Relaxed structures from a DFT study of interstitial Cu in GaN (P63mc)

They can include metastable forms and reference structures, such as a clean host or a free molecule. Learned potentials proposed many of the starting structures, and made any amorphous part.

A periodic cell (CuGa78N78, charge +1), relaxed in HSE06:
157
Lattice="11.1469 -2.7582 5.178 -1.5924 -8.2745 10.356 6.3697 -5.5163 -10.356" pbc="T T T"
N 7.951 -6.441 -8.369
Ga 6.351 -7.366 -7.744
N 6.367 -7.358 -5.803
N 9.552 -7.356 -5.809
N 12.738 -7.355 -5.804
N 4.784 -4.603 -5.818
Ga 6.37 -9.196 -5.175
Ga 4.776 -6.438 -5.175
Ga 7.96 -6.437 -5.174
Ga 11.144 -6.436 -5.175
N 3.184 -3.731 -3.251
N 6.368 -9.198 -3.222
N 9.556 -9.194 -3.224
N 12.745 -9.188 -3.227
N 15.924 -9.194 -3.226
N 4.777 -6.446 -3.224
N 7.961 -6.438 -3.224
N 11.145 -6.435 -3.226
N 6.368 -3.681 -3.224
Ga 4.766 -10.093 -2.589
Ga 7.963 -10.104 -2.592
Ga 11.157 -10.093 -2.59
Ga 14.331 -10.111 -2.589
Ga 6.371 -7.357 -2.59
Ga 9.555 -7.352 -2.59
Ga 12.738 -7.351 -2.595
Ga 15.923 -7.357 -2.59
Ga 4.789 -4.616 -2.59
Ga 7.964 -4.6 -2.591
N 6.325 -12.845 -0.624
N 4.771 -10.103 -0.637
N 7.963 -10.076 -0.637
N 11.151 -10.106 -0.639
N 14.332 -10.11 -0.638
N 3.182 -7.353 -0.635
N 12.736 -7.356 -0.644
N 6.37 -7.349 -0.638
N 9.559 -7.349 -0.638
N 4.782 -4.603 -0.638
N 7.968 -4.602 -0.639
N 11.145 -4.597 -0.641
N 3.183 -1.889 -0.625
Ga 4.739 -11.93 0.008
Ga 11.184 -11.931 0.01
Ga 14.339 -11.945 -0.001
Ga 6.357 -9.176 0.002
Ga 9.568 -9.175 0.003
Ga 12.744 -9.19 -0.002
Ga 14.333 -6.453 -0.03
Ga 4.777 -6.441 0
Ga 7.966 -6.437 -0.002
Ga 11.149 -6.432 -0.004
Ga 3.183 -3.72 0.007
Ga 6.381 -3.698 0.001
Ga 9.556 -3.679 -0.004
Ga 7.962 -11.837 0.082
Ga 1.491 -0.976 0.08
N 7.964 -6.437 1.949
N 9.558 -14.716 1.988
N 11.146 -11.952 1.955
N 4.774 -11.95 1.953
N 7.96 -11.942 1.989
N 14.324 -11.946 1.951
N 3.184 -9.192 1.955
N 6.369 -9.194 1.952
N 9.554 -9.194 1.954
N 12.733 -9.202 1.95
N 1.592 -6.436 1.955
N 4.778 -6.435 1.952
N 11.147 -6.437 1.951
N 3.184 -3.681 1.952
N 6.37 -3.678 1.952
N 9.551 -3.676 1.951
Ga 6.358 -12.866 2.603
Ga 9.562 -12.867 2.604
Ga 12.739 -12.87 2.594
Ga 4.777 -10.11 2.589
Ga 7.961 -10.092 2.613
Ga 11.144 -10.114 2.594
Ga 14.327 -10.112 2.59
Ga 3.186 -7.353 2.584
Ga 6.372 -7.353 2.583
Ga 9.553 -7.355 2.588
Ga 12.726 -7.373 2.587
Ga 1.59 -4.598 2.589
Ga 4.779 -4.597 2.586
Ga 7.96 -4.601 2.586
Ga 11.137 -4.602 2.583
Ga 3.181 -1.85 2.603
Ga 6.381 -1.849 2.612
N 14.32 -15.63 4.54
N 6.368 -12.873 4.547
N 9.553 -12.871 4.548
N 12.737 -12.87 4.545
N 1.594 -10.118 4.543
N 4.781 -10.116 4.539
N 11.143 -10.116 4.545
N 3.191 -7.352 4.542
N 6.376 -7.357 4.534
N 9.55 -7.362 4.539
N 12.733 -7.364 4.539
N 1.593 -4.592 4.539
N 4.776 -4.589 4.535
N 7.953 -4.599 4.538
N 11.113 -4.615 4.538
N 7.96 -10.112 4.554
Ga 4.794 -6.426 5.148
Ga 12.732 -14.706 5.184
Ga 4.777 -11.953 5.179
Ga 7.96 -11.953 5.18
Ga 11.145 -11.953 5.183
Ga 14.324 -11.945 5.18
Ga 3.19 -9.196 5.156
Ga 6.368 -9.191 5.179
Ga 9.553 -9.197 5.183
Ga 12.734 -9.202 5.18
Ga 11.136 -6.456 5.179
Ga 1.595 -6.43 5.156
Ga 7.963 -6.437 5.174
Ga 3.185 -3.677 5.179
Ga 6.367 -3.678 5.179
Ga 9.529 -3.677 5.18
N 12.741 -14.709 7.134
N 7.96 -11.953 7.13
N 11.146 -11.952 7.135
N 3.191 -9.198 7.118
N 6.369 -9.191 7.131
N 9.554 -9.193 7.134
N 1.593 -6.428 7.119
N 4.823 -6.409 7.104
N 7.971 -6.432 7.126
N 11.149 -6.435 7.129
Ga 1.591 -10.203 7.678
Ga -0.078 -7.31 7.678
Ga 3.264 -7.31 7.679
Ga 9.552 -12.872 7.762
Ga 12.739 -12.871 7.764
Ga 4.785 -10.119 7.762
Ga 7.961 -10.116 7.759
Ga 11.146 -10.113 7.763
Ga 6.393 -7.355 7.765
Ga 9.557 -7.354 7.762
Cu 1.592 -8.274 9.07
N 4.808 -10.132 9.717
N 7.963 -10.117 9.711
N 11.145 -10.11 9.721
N 6.381 -7.354 9.717
N 3.228 -7.33 9.732
N 9.557 -7.347 9.713
Ga 11.143 -11.954 10.332
Ga 9.543 -9.184 10.326
Ga 3.282 -9.252 10.437
Ga 6.389 -9.192 10.356
N 11.139 -11.956 12.295
N 6.359 -9.191 12.308
N 9.508 -9.167 12.282
Ga 7.941 -10.115 12.944

A periodic cell (CuGa78N78, charge +1), relaxed in DD-r2SCAN (18.4% exact exchange):
157
Lattice="11.0986 -2.7462 5.1569 -1.5855 -8.2385 10.3138 6.342 -5.4924 -10.3138" pbc="T T T"
N 7.917 -6.412 -8.336
Ga 6.323 -7.334 -7.713
N 6.34 -7.326 -5.78
N 9.511 -7.324 -5.786
N 12.683 -7.323 -5.781
N 4.763 -4.583 -5.795
Ga 6.343 -9.156 -5.154
Ga 4.756 -6.41 -5.154
Ga 7.926 -6.409 -5.153
Ga 11.095 -6.408 -5.154
N 6.34 -9.158 -3.21
N 9.515 -9.154 -3.212
N 15.855 -9.154 -3.214
N 12.69 -9.148 -3.215
N 4.756 -6.418 -3.212
N 7.927 -6.41 -3.211
N 11.097 -6.407 -3.213
N 3.17 -3.714 -3.238
N 6.341 -3.665 -3.211
Ga 7.929 -10.06 -2.581
Ga 14.269 -10.067 -2.579
Ga 4.745 -10.049 -2.578
Ga 11.109 -10.049 -2.579
Ga 6.344 -7.325 -2.579
Ga 9.514 -7.32 -2.58
Ga 12.683 -7.319 -2.584
Ga 15.854 -7.325 -2.579
Ga 4.768 -4.596 -2.579
Ga 7.93 -4.58 -2.58
N 6.296 -12.789 -0.623
N 4.75 -10.059 -0.635
N 11.103 -10.061 -0.636
N 14.27 -10.066 -0.636
N 7.928 -10.032 -0.635
N 3.168 -7.32 -0.633
N 6.342 -7.317 -0.636
N 9.518 -7.317 -0.636
N 12.68 -7.324 -0.641
N 4.761 -4.583 -0.636
N 7.934 -4.582 -0.637
N 11.097 -4.577 -0.639
N 3.169 -1.882 -0.623
Ga 4.718 -11.878 0.008
Ga 11.136 -11.879 0.01
Ga 14.277 -11.893 -0.001
Ga 6.33 -9.136 0.002
Ga 9.526 -9.135 0.003
Ga 12.689 -9.149 -0.002
Ga 4.756 -6.413 0
Ga 7.931 -6.409 -0.002
Ga 11.101 -6.404 -0.004
Ga 14.271 -6.425 -0.029
Ga 3.169 -3.705 0.007
Ga 6.353 -3.682 0.001
Ga 9.514 -3.663 -0.004
Ga 7.927 -11.787 0.081
Ga 1.485 -0.972 0.079
N 4.753 -11.898 1.945
N 11.098 -11.9 1.947
N 14.261 -11.894 1.943
N 3.17 -9.152 1.947
N 6.341 -9.154 1.944
N 9.512 -9.155 1.946
N 12.678 -9.162 1.942
N 1.585 -6.408 1.947
N 4.757 -6.407 1.944
N 7.929 -6.409 1.941
N 11.099 -6.409 1.943
N 3.17 -3.665 1.944
N 6.342 -3.661 1.943
N 9.51 -3.659 1.943
N 9.516 -14.652 1.978
N 7.926 -11.891 1.98
Ga 6.331 -12.81 2.592
Ga 9.52 -12.811 2.593
Ga 12.683 -12.814 2.583
Ga 4.756 -10.066 2.579
Ga 11.095 -10.07 2.584
Ga 14.265 -10.068 2.58
Ga 7.926 -10.048 2.602
Ga 3.172 -7.321 2.574
Ga 6.344 -7.322 2.573
Ga 9.512 -7.323 2.577
Ga 12.671 -7.341 2.577
Ga 1.583 -4.578 2.578
Ga 4.758 -4.577 2.576
Ga 7.926 -4.581 2.576
Ga 11.088 -4.582 2.572
Ga 3.167 -1.842 2.592
Ga 6.353 -1.841 2.601
N 14.257 -15.562 4.521
N 6.34 -12.817 4.528
N 9.512 -12.815 4.529
N 12.681 -12.814 4.526
N 1.587 -10.074 4.525
N 4.761 -10.072 4.521
N 7.925 -10.068 4.535
N 11.094 -10.072 4.526
N 3.177 -7.32 4.524
N 6.348 -7.325 4.515
N 9.508 -7.33 4.52
N 12.677 -7.332 4.52
N 1.586 -4.572 4.521
N 4.756 -4.569 4.516
N 7.918 -4.579 4.519
N 11.065 -4.595 4.519
Ga 3.177 -9.156 5.135
Ga 1.588 -6.402 5.135
Ga 4.773 -6.398 5.127
Ga 12.676 -14.642 5.163
Ga 4.756 -11.901 5.158
Ga 7.925 -11.901 5.159
Ga 11.096 -11.901 5.162
Ga 14.261 -11.893 5.159
Ga 6.34 -9.151 5.158
Ga 9.512 -9.157 5.162
Ga 12.679 -9.162 5.159
Ga 7.928 -6.409 5.153
Ga 11.088 -6.428 5.158
Ga 3.171 -3.661 5.158
Ga 6.339 -3.662 5.158
Ga 9.488 -3.661 5.158
N 12.685 -14.644 7.105
N 7.925 -11.901 7.1
N 11.098 -11.9 7.105
N 3.177 -9.158 7.089
N 6.341 -9.151 7.102
N 9.513 -9.153 7.104
N 1.586 -6.401 7.09
N 4.802 -6.381 7.075
N 7.937 -6.404 7.097
N 11.101 -6.407 7.099
Ga 1.584 -10.158 7.648
Ga -0.077 -7.278 7.648
Ga 3.25 -7.279 7.649
Ga 9.51 -12.816 7.731
Ga 12.684 -12.814 7.732
Ga 4.765 -10.075 7.731
Ga 7.927 -10.072 7.728
Ga 11.097 -10.069 7.732
Ga 6.366 -7.322 7.733
Ga 9.516 -7.321 7.731
Cu 1.585 -8.238 9.035
N 4.787 -10.088 9.677
N 7.929 -10.073 9.671
N 11.097 -10.066 9.681
N 3.216 -7.297 9.692
N 6.353 -7.322 9.677
N 9.515 -7.315 9.673
Ga 11.095 -11.902 10.291
Ga 6.361 -9.151 10.314
Ga 9.502 -9.144 10.284
Ga 3.267 -9.212 10.393
N 11.091 -11.904 12.245
N 9.467 -9.128 12.232
N 6.331 -9.151 12.257
Ga 7.906 -10.071 12.892

A periodic cell (CuGa78N78, charge +1), relaxed in r2SCAN:
157
Lattice="11.1433 -2.7573 5.1844 -1.5919 -8.2718 10.3687 6.3676 -5.5145 -10.3687" pbc="T T T"
N 7.948 -6.439 -8.379
Ga 6.347 -7.364 -7.752
N 6.365 -7.355 -5.811
N 9.549 -7.353 -5.819
N 12.734 -7.353 -5.812
N 4.782 -4.6 -5.827
Ga 6.368 -9.193 -5.18
Ga 4.774 -6.435 -5.18
Ga 7.958 -6.435 -5.18
Ga 11.14 -6.434 -5.181
N 3.183 -3.723 -3.255
N 6.366 -9.193 -3.228
N 9.553 -9.19 -3.23
N 12.74 -9.186 -3.232
N 15.918 -9.191 -3.232
N 4.775 -6.442 -3.23
N 7.959 -6.436 -3.23
N 11.142 -6.433 -3.232
N 6.367 -3.68 -3.23
Ga 4.766 -10.092 -2.592
Ga 7.961 -10.1 -2.597
Ga 11.152 -10.092 -2.593
Ga 14.326 -10.108 -2.591
Ga 6.369 -7.353 -2.593
Ga 15.917 -7.355 -2.591
Ga 9.552 -7.349 -2.593
Ga 12.733 -7.349 -2.597
Ga 4.786 -4.612 -2.593
Ga 7.962 -4.599 -2.594
N 6.316 -12.837 -0.628
N 4.769 -10.099 -0.64
N 7.961 -10.068 -0.641
N 11.148 -10.1 -0.641
N 14.328 -10.107 -0.64
N 12.733 -7.352 -0.646
N 3.181 -7.35 -0.638
N 6.368 -7.346 -0.641
N 9.557 -7.345 -0.641
N 4.781 -4.602 -0.641
N 7.967 -4.601 -0.642
N 11.141 -4.595 -0.645
N 3.182 -1.896 -0.628
Ga 4.733 -11.924 0.01
Ga 11.185 -11.924 0.011
Ga 14.336 -11.942 0
Ga 6.354 -9.171 0.002
Ga 9.566 -9.17 0.004
Ga 12.741 -9.185 -0.001
Ga 4.775 -6.439 0
Ga 7.964 -6.435 -0.002
Ga 11.146 -6.43 -0.004
Ga 14.329 -6.448 -0.027
Ga 3.182 -3.724 0.009
Ga 6.38 -3.699 0.002
Ga 9.553 -3.678 -0.004
Ga 7.959 -11.824 0.086
Ga 1.482 -0.981 0.084
N 9.556 -14.711 1.99
N 4.771 -11.946 1.954
N 7.958 -11.937 1.991
N 11.144 -11.948 1.957
N 14.32 -11.943 1.952
N 3.183 -9.189 1.955
N 6.367 -9.191 1.953
N 9.551 -9.191 1.955
N 12.73 -9.197 1.951
N 1.591 -6.434 1.954
N 4.776 -6.433 1.952
N 7.961 -6.435 1.95
N 11.143 -6.435 1.951
N 3.182 -3.68 1.953
N 6.367 -3.677 1.952
N 9.547 -3.675 1.951
Ga 6.356 -12.861 2.606
Ga 9.56 -12.862 2.607
Ga 12.736 -12.866 2.598
Ga 4.775 -10.106 2.592
Ga 7.958 -10.087 2.618
Ga 11.141 -10.109 2.598
Ga 14.323 -10.108 2.594
Ga 3.185 -7.351 2.587
Ga 6.369 -7.351 2.588
Ga 9.55 -7.352 2.591
Ga 12.723 -7.368 2.59
Ga 1.589 -4.597 2.592
Ga 4.777 -4.596 2.591
Ga 7.958 -4.6 2.59
Ga 11.133 -4.6 2.585
Ga 3.18 -1.85 2.606
Ga 6.381 -1.85 2.617
N 14.314 -15.625 4.544
N 12.732 -12.866 4.548
N 1.594 -10.114 4.545
N 4.781 -10.113 4.542
N 11.139 -10.113 4.548
N 6.373 -7.355 4.538
N 9.545 -7.36 4.543
N 12.727 -7.362 4.543
N 3.19 -7.349 4.544
N 1.592 -4.59 4.542
N 4.774 -4.588 4.54
N 7.949 -4.598 4.542
N 11.105 -4.616 4.54
N 6.366 -12.868 4.55
N 9.55 -12.867 4.551
N 7.957 -10.108 4.558
Ga 12.727 -14.701 5.191
Ga 4.775 -11.949 5.186
Ga 7.957 -11.949 5.187
Ga 11.141 -11.949 5.189
Ga 14.318 -11.941 5.187
Ga 3.19 -9.193 5.161
Ga 6.365 -9.188 5.186
Ga 9.55 -9.194 5.19
Ga 12.729 -9.2 5.186
Ga 11.131 -6.456 5.186
Ga 1.594 -6.428 5.161
Ga 4.79 -6.425 5.158
Ga 7.959 -6.435 5.182
Ga 3.184 -3.676 5.186
Ga 6.364 -3.678 5.187
Ga 9.524 -3.676 5.187
N 12.736 -14.704 7.14
N 7.957 -11.949 7.136
N 11.142 -11.949 7.14
N 3.193 -9.197 7.122
N 6.367 -9.188 7.138
N 9.551 -9.19 7.14
N 1.593 -6.423 7.122
N 4.816 -6.41 7.113
N 7.967 -6.43 7.134
N 11.144 -6.433 7.136
Ga 1.591 -10.188 7.693
Ga -0.067 -7.313 7.693
Ga 3.253 -7.314 7.694
Ga 9.549 -12.868 7.772
Ga 12.735 -12.866 7.773
Ga 4.785 -10.116 7.771
Ga 7.96 -10.113 7.77
Ga 11.142 -10.11 7.772
Ga 6.388 -7.352 7.775
Ga 9.553 -7.352 7.773
Cu 1.592 -8.271 9.142
N 4.811 -10.131 9.726
N 7.963 -10.114 9.722
N 11.143 -10.106 9.729
N 6.381 -7.352 9.728
N 3.235 -7.323 9.742
N 9.554 -7.346 9.724
Ga 11.139 -11.95 10.344
Ga 9.543 -9.182 10.341
Ga 6.39 -9.188 10.37
Ga 3.29 -9.254 10.454
N 11.132 -11.953 12.305
N 6.359 -9.188 12.322
N 9.511 -9.168 12.297
Ga 7.942 -10.112 12.96
